Relaxed crystal structures

ScTa2S4 (Imm2), relaxed in r2SCAN:
{"group": "Imm2", "cell": {"a": 3.312, "b": 13.475, "c": 5.761}, "sites": [["Sc", "2a", 0, 0, 0], ["Ta", "4d", 0, 0.2494, 0.0196], ["S", "4d", 0, 0.134, 0.6837], ["S", "4d", 0, 0.3699, 0.6884]]}

CuPt2S4 (P2/m), relaxed in r2SCANh:
{"group": "P2/m", "cell": {"a": 6.216, "b": 6.921, "c": 6.43, "beta": 115.41}, "sites": [["Cu", "2m", 0.1619, 0, 0.3571], ["Pt", "1b", 0, 0.5, 0], ["Pt", "1h", 0.5, 0.5, 0.5], ["Pt", "2j", 0.5, 0.2491, 0], ["S", "2m", 0.2487, 0, 0.7576], ["S", "2n", 0.2351, 0.5, 0.7852], ["S", "4o", 0.285, 0.2686, 0.2299]]}

BaTm2S4 (Pnma), relaxed in r2SCAN:
{"group": "Pnma", "cell": {"a": 12.2, "b": 3.983, "c": 14.369}, "sites": [["Ba", "4c", 0.2414, 0.25, 0.1627], ["Tm", "4c", 0.0649, 0.25, 0.3913], ["Tm", "4c", 0.0793, 0.25, 0.899], ["S", "4c", 0.0815, 0.25, 0.576], ["S", "4c", 0.2937, 0.25, 0.8409], ["S", "4c", 0.378, 0.25, 0.5234], ["S", "4c", 0.4762, 0.25, 0.2832]]}

Ho2CdS4 (Fd-3m), relaxed in r2SCAN:
{"group": "Fd-3m", "origin": 2, "cell": {"a": 11.194}, "sites": [["Ho", "16c", 0, 0, 0], ["Cd", "8b", 0.375, 0.375, 0.375], ["S", "32e", 0.2428, 0.2428, 0.2428]]}

SrTm2S4 (Pnma), relaxed in r2SCAN:
{"group": "Pnma", "cell": {"a": 11.948, "b": 3.932, "c": 14.167}, "sites": [["Sr", "4c", 0.2409, 0.25, 0.1631], ["Tm", "4c", 0.0639, 0.25, 0.3894], ["Tm", "4c", 0.0821, 0.25, 0.9001], ["S", "4c", 0.087, 0.25, 0.5768], ["S", "4c", 0.2944, 0.25, 0.8302], ["S", "4c", 0.373, 0.25, 0.5276], ["S", "4c", 0.4745, 0.25, 0.2842]]}
